Relaxed structures from a DFT study of OH adsorbed on Rh(111) precovered with 3.0 CH2CHCH2 per nm²

They can include metastable forms and reference structures, such as a clean host or a free molecule. Learned potentials proposed many of the starting structures, and made any amorphous part.

A slab (C9H16ORh64), relaxed in rev-vdW-DF2 with the first 32 atoms held:
90
Lattice="10.7803 0 0 -5.3901 9.336 0 0 0 22.5" pbc="T T F"
Rh 0 1.556 6
Rh 2.695 1.556 6
Rh 5.39 1.556 6
Rh 8.085 1.556 6
Rh -1.347 3.89 6
Rh 1.347 3.89 6
Rh 4.043 3.89 6
Rh 6.738 3.89 6
Rh -2.695 6.224 6
Rh 0 6.224 6
Rh 2.695 6.224 6
Rh 5.39 6.224 6
Rh -4.043 8.558 6
Rh -1.348 8.558 6
Rh 1.348 8.558 6
Rh 4.043 8.558 6
Rh 1.347 0.778 8.2
Rh 4.043 0.778 8.2
Rh 6.738 0.778 8.2
Rh 9.433 0.778 8.2
Rh 0 3.112 8.2
Rh 2.695 3.112 8.2
Rh 5.39 3.112 8.2
Rh 8.085 3.112 8.2
Rh -1.347 5.446 8.2
Rh 1.347 5.446 8.2
Rh 4.043 5.446 8.2
Rh 6.738 5.446 8.2
Rh -2.695 7.78 8.2
Rh 0 7.78 8.2
Rh 2.695 7.78 8.2
Rh 5.39 7.78 8.2
Rh 10.771 0.004 10.339
Rh 4.057 2.339 10.343
Rh 5.402 -0.001 10.363
Rh 8.071 0.004 10.38
Rh 1.331 2.349 10.38
Rh 6.75 2.349 10.389
Rh 9.431 2.321 10.411
Rh -0.006 4.672 10.386
Rh 2.682 4.675 10.356
Rh 5.398 4.681 10.38
Rh 8.083 4.668 10.364
Rh -4.045 7.017 10.398
Rh -1.337 6.992 10.392
Rh 1.335 7.006 10.398
Rh 4.038 6.993 10.375
Rh -2.696 9.329 10.362
Rh 2.745 1.583 12.484
Rh 5.361 1.585 12.504
Rh -1.376 3.879 12.504
Rh 4.014 3.886 12.5
Rh 2.689 6.226 12.499
Rh -2.701 6.256 12.505
Rh 4.016 8.54 12.482
Rh -1.351 8.577 12.523
Rh -0.002 1.539 12.559
Rh 1.338 3.885 12.625
Rh 6.71 3.921 12.637
Rh -4.056 8.588 12.563
Rh 1.337 8.571 12.613
Rh 8.081 1.558 12.723
Rh -0.032 6.21 12.744
Rh 5.369 6.244 12.698
O 0.713 0.387 14.241
H 1.505 0.821 14.623
C 7.213 1.007 14.724
C 1.138 4.146 14.704
C 6.426 4.354 14.694
C 6.221 5.799 14.698
C 1.534 8.915 14.687
C 8.529 1.535 14.815
C 0.789 5.561 14.751
C -0.548 6.049 14.815
C 4.952 6.435 14.791
H 6.366 1.674 14.924
H -3.672 6.428 14.867
H 9.359 0.854 15.027
H 0.347 3.462 15.044
H 5.551 3.78 15.036
H -1.346 5.32 15.002
H 1.598 6.26 14.989
H 2.362 8.284 15.045
H 2.117 3.901 15.137
H 4.085 5.831 15.081
H 4.919 7.484 15.1
H 0.571 8.645 15.135
H 8.676 2.55 15.193
H 7.352 4.032 15.188
H -0.742 7.039 15.234

A slab (C9H16ORh64), relaxed in rev-vdW-DF2 with the first 32 atoms held:
90
Lattice="10.7803 0 0 -5.3901 9.336 0 0 0 22.5" pbc="T T F"
Rh 0 1.556 6
Rh 2.695 1.556 6
Rh 5.39 1.556 6
Rh 8.085 1.556 6
Rh -1.347 3.89 6
Rh 1.347 3.89 6
Rh 4.043 3.89 6
Rh 6.738 3.89 6
Rh -2.695 6.224 6
Rh 0 6.224 6
Rh 2.695 6.224 6
Rh 5.39 6.224 6
Rh -4.043 8.558 6
Rh -1.348 8.558 6
Rh 1.348 8.558 6
Rh 4.043 8.558 6
Rh 1.347 0.778 8.2
Rh 4.043 0.778 8.2
Rh 6.738 0.778 8.2
Rh 9.433 0.778 8.2
Rh 0 3.112 8.2
Rh 2.695 3.112 8.2
Rh 5.39 3.112 8.2
Rh 8.085 3.112 8.2
Rh -1.347 5.446 8.2
Rh 1.347 5.446 8.2
Rh 4.043 5.446 8.2
Rh 6.738 5.446 8.2
Rh -2.695 7.78 8.2
Rh 0 7.78 8.2
Rh 2.695 7.78 8.2
Rh 5.39 7.78 8.2
Rh 5.388 0.001 10.338
Rh 2.688 0.011 10.367
Rh 8.089 0.001 10.378
Rh 10.767 0.014 10.415
Rh 1.347 2.332 10.359
Rh 4.037 2.347 10.377
Rh 6.742 2.335 10.363
Rh 9.422 2.335 10.361
Rh -2.68 4.67 10.41
Rh 0.001 4.677 10.359
Rh 2.682 4.656 10.413
Rh 5.376 4.663 10.383
Rh -4.036 6.998 10.38
Rh -1.36 6.999 10.376
Rh 1.339 6.995 10.365
Rh 4.039 7.018 10.378
Rh 0.02 1.538 12.521
Rh 5.4 1.539 12.496
Rh -1.39 3.881 12.519
Rh 1.343 3.932 12.53
Rh 6.73 3.896 12.511
Rh 2.682 6.234 12.509
Rh 5.379 6.226 12.507
Rh -4.046 8.566 12.517
Rh -1.353 8.586 12.491
Rh 1.31 8.558 12.489
Rh 8.044 1.533 12.635
Rh 2.733 1.55 12.623
Rh -0.021 6.272 12.634
Rh 4.056 3.892 12.74
Rh -2.716 6.244 12.749
Rh 4.03 8.544 12.743
O -0.013 3.117 14.029
C 8.176 1.115 14.699
C 2.995 1.895 14.691
C -0.46 6.351 14.699
C 9.273 0.147 14.754
C 3.301 3.326 14.75
C 4.613 3.871 14.818
C -1.848 5.89 14.757
C -2.984 6.744 14.822
C 3.72 8.073 14.819
H 10.269 0.543 14.988
H 7.205 0.717 15.029
H 3.814 1.243 15.031
H -0.004 3.113 15.004
H 5.458 3.202 15.018
H 2.469 4.001 14.982
H -2.008 4.831 14.991
H -0.315 7.39 15.032
H 2.722 7.661 15.013
H -2.836 7.812 15.02
H 2.033 1.614 15.143
H 8.399 2.087 15.161
H 4.737 4.889 15.198
H 0.27 5.668 15.156
H 6.856 6.335 15.203
H 4.546 7.468 15.202

A slab (C9H16ORh64), relaxed in rev-vdW-DF2 with the first 32 atoms held:
90
Lattice="10.7803 0 0 -5.3901 9.336 0 0 0 22.5" pbc="T T F"
Rh 0 1.556 6
Rh 2.695 1.556 6
Rh 5.39 1.556 6
Rh 8.085 1.556 6
Rh -1.347 3.89 6
Rh 1.347 3.89 6
Rh 4.043 3.89 6
Rh 6.738 3.89 6
Rh -2.695 6.224 6
Rh 0 6.224 6
Rh 2.695 6.224 6
Rh 5.39 6.224 6
Rh -4.043 8.558 6
Rh -1.348 8.558 6
Rh 1.348 8.558 6
Rh 4.043 8.558 6
Rh 1.347 0.778 8.2
Rh 4.043 0.778 8.2
Rh 6.738 0.778 8.2
Rh 9.433 0.778 8.2
Rh 0 3.112 8.2
Rh 2.695 3.112 8.2
Rh 5.39 3.112 8.2
Rh 8.085 3.112 8.2
Rh -1.347 5.446 8.2
Rh 1.347 5.446 8.2
Rh 4.043 5.446 8.2
Rh 6.738 5.446 8.2
Rh -2.695 7.78 8.2
Rh 0 7.78 8.2
Rh 2.695 7.78 8.2
Rh 5.39 7.78 8.2
Rh 1.359 7.008 10.341
Rh 2.689 0.004 10.386
Rh 5.376 0.006 10.378
Rh 8.093 0.013 10.389
Rh 1.333 2.334 10.374
Rh 4.041 2.34 10.361
Rh 6.747 2.348 10.424
Rh 9.425 2.328 10.364
Rh -2.698 4.677 10.355
Rh 0.009 4.661 10.377
Rh 2.687 4.663 10.379
Rh 5.372 4.667 10.376
Rh -4.051 7.015 10.365
Rh -1.352 7.014 10.366
Rh 4.063 7.004 10.408
Rh -5.386 9.332 10.385
Rh -0.011 1.575 12.506
Rh 2.67 1.563 12.492
Rh 5.366 1.567 12.511
Rh -1.356 3.902 12.498
Rh -2.644 6.228 12.477
Rh 0.01 6.242 12.503
Rh 2.664 6.252 12.502
Rh 1.319 8.552 12.498
Rh 3.987 3.887 12.627
Rh 6.709 3.917 12.577
Rh 5.373 6.214 12.57
Rh 4.01 8.547 12.632
Rh -4.04 8.57 12.626
Rh 8.06 1.589 12.707
Rh 1.31 3.906 12.741
Rh -1.34 8.575 12.721
O 6.343 5.25 14.212
C 8.988 0.932 14.71
C 2.155 3.403 14.732
C 3.538 3.876 14.695
C -2.246 8.026 14.708
C -3.64 8.455 14.695
C 3.662 8.816 14.699
C 7.789 1.693 14.816
C 1.018 4.253 14.832
H 5.654 4.819 14.753
C -1.125 8.895 14.825
H -0.84 1.462 14.869
H 2.007 2.333 14.927
H -2.072 6.953 14.873
H 2.724 8.317 14.984
H 1.569 0.118 15.118
H 4.092 0.607 15.093
H 6.871 1.171 15.109
H 3.648 4.91 15.064
H 1.17 5.31 15.079
H -4.326 7.694 15.082
H 7.854 2.73 15.156
H 4.256 3.179 15.156
H 0.07 3.837 15.183
H 4.535 8.379 15.194
H -0.177 8.483 15.184

A slab (C9H15Rh64), relaxed in rev-vdW-DF2 with the first 32 atoms held:
88
Lattice="10.7803 0 0 -5.3901 9.336 0 0 0 22.5" pbc="T T F"
Rh 0 1.556 6
Rh 2.695 1.556 6
Rh 5.39 1.556 6
Rh 8.085 1.556 6
Rh -1.347 3.89 6
Rh 1.347 3.89 6
Rh 4.043 3.89 6
Rh 6.738 3.89 6
Rh -2.695 6.224 6
Rh 0 6.224 6
Rh 2.695 6.224 6
Rh 5.39 6.224 6
Rh -4.043 8.558 6
Rh -1.348 8.558 6
Rh 1.348 8.558 6
Rh 4.043 8.558 6
Rh 1.347 0.778 8.2
Rh 4.043 0.778 8.2
Rh 6.738 0.778 8.2
Rh 9.433 0.778 8.2
Rh 0 3.112 8.2
Rh 2.695 3.112 8.2
Rh 5.39 3.112 8.2
Rh 8.085 3.112 8.2
Rh -1.347 5.446 8.2
Rh 1.347 5.446 8.2
Rh 4.043 5.446 8.2
Rh 6.738 5.446 8.2
Rh -2.695 7.78 8.2
Rh 0 7.78 8.2
Rh 2.695 7.78 8.2
Rh 5.39 7.78 8.2
Rh 10.77 0.005 10.345
Rh 5.402 -0.001 10.367
Rh 8.069 0.006 10.386
Rh 4.052 2.337 10.356
Rh 6.741 2.345 10.398
Rh 9.409 2.334 10.376
Rh 1.333 2.352 10.373
Rh -0.008 4.674 10.386
Rh 2.68 4.674 10.36
Rh 5.389 4.677 10.387
Rh 8.076 4.667 10.359
Rh -1.338 6.989 10.393
Rh 1.337 7.009 10.399
Rh 4.036 6.992 10.381
Rh 6.729 6.994 10.37
Rh -2.693 9.332 10.358
Rh 0.007 1.554 12.506
Rh 2.686 1.556 12.521
Rh 5.348 1.578 12.51
Rh -1.383 3.88 12.498
Rh 4.005 3.878 12.505
Rh 2.691 6.232 12.503
Rh -2.705 6.25 12.503
Rh -4.045 8.589 12.508
Rh -1.367 8.58 12.523
Rh 4.064 8.561 12.499
Rh 1.332 3.877 12.626
Rh 6.707 3.919 12.634
Rh 1.344 8.575 12.619
Rh 8.095 1.555 12.723
Rh -0.031 6.215 12.736
Rh 5.367 6.254 12.719
C 7.309 1.014 14.732
C 1.131 4.153 14.704
C 6.45 4.335 14.694
C 0.8 5.572 14.744
C 6.218 5.776 14.712
C 1.604 8.925 14.688
C 8.631 1.531 14.802
C -0.528 6.079 14.811
C 4.93 6.376 14.809
H -3.691 6.421 14.899
H 9.457 0.84 15.005
H 6.477 1.688 14.961
H 0.332 3.479 15.046
H 5.589 3.744 15.041
H -1.337 5.364 15.005
H 1.62 6.261 14.973
H 2.426 8.277 15.028
H 2.106 3.891 15.135
H 4.079 5.74 15.078
H 8.793 2.542 15.184
H 7.388 4.028 15.175
H -0.706 7.075 15.223
H 4.858 7.412 15.153
H 0.645 8.669 15.154
